Relaxed structures from a DFT study of gaseous MoCpMe(CO)3; name: tricarbonyl(cyclopentadienyl)(methyl)molybdenum

They can include metastable forms and fragments. An ion may have rearranged or come apart. Learned potentials proposed many of the starting structures.

The neutral form of MoCpMe(CO)3 (9 C, 8 H, 1 Mo and 3 O atoms, singlet), relaxed in ωB97X-D3(BJ):
21
pbc="F F F"
Mo 0.117 -0.462 0.123
C 0.939 1.14 1.556
C -0.425 0.887 1.907
C -1.244 1.31 0.819
C -0.388 1.826 -0.192
C 0.958 1.718 0.253
H 1.809 0.958 2.186
H -0.78 0.478 2.852
H -2.331 1.265 0.775
H -0.708 2.217 -1.157
H 1.841 2.039 -0.297
C -0.456 -0.46 -2.09
H -0.405 -1.438 -2.588
H 0.211 0.228 -2.63
H -1.487 -0.087 -2.187
C -1.367 -1.762 -0.114
O -2.254 -2.472 -0.263
C 1.657 -1.194 -0.896
O 2.553 -1.563 -1.509
C 0.708 -1.9 1.365
O 1.051 -2.726 2.086

The cation of MoCpMe(CO)3 (9 C, 8 H, 1 Mo and 3 O atoms, charge +1, doublet), relaxed in ωB97X-D3(BJ):
21
pbc="F F F"
Mo 0.115 -0.517 0.073
C 0.955 1.016 1.522
C -0.408 0.761 1.876
C -1.23 1.213 0.796
C -0.386 1.751 -0.213
C 0.96 1.624 0.226
H 1.83 0.837 2.147
H -0.764 0.349 2.821
H -2.32 1.183 0.763
H -0.712 2.178 -1.161
H 1.841 1.964 -0.319
C -0.444 -0.523 -2.099
H -0.354 -1.547 -2.498
H 0.218 0.126 -2.69
H -1.48 -0.192 -2.255
C -1.681 -1.562 -0.027
O -2.684 -2.073 -0.105
C 1.89 -0.896 -0.944
O 2.847 -1.043 -1.523
C 0.732 -1.949 1.418
O 1.075 -2.701 2.192

The anion of MoCpMe(CO)3 (9 C, 8 H, 1 Mo and 3 O atoms, charge -1, doublet), relaxed in ωB97X-D3(BJ):
21
pbc="F F F"
Mo -0.353 -0.172 0.255
C 1.392 0.806 1.494
C 0.233 0.796 2.333
C -0.729 1.667 1.757
C -0.18 2.214 0.561
C 1.126 1.671 0.396
H 2.303 0.228 1.641
H 0.115 0.231 3.258
H -1.728 1.862 2.148
H -0.675 2.917 -0.109
H 1.805 1.855 -0.436
C 0.067 -1.299 -2.66
H -0.324 -2.308 -2.444
H 0.748 -1.346 -3.529
H -0.802 -0.66 -2.886
C -2.174 -0.692 -0.237
O -3.27 -1.026 -0.484
C 0.815 -0.801 -1.412
O 2.049 -0.781 -1.473
C -0.243 -2.018 0.753
O -0.175 -3.145 1.074
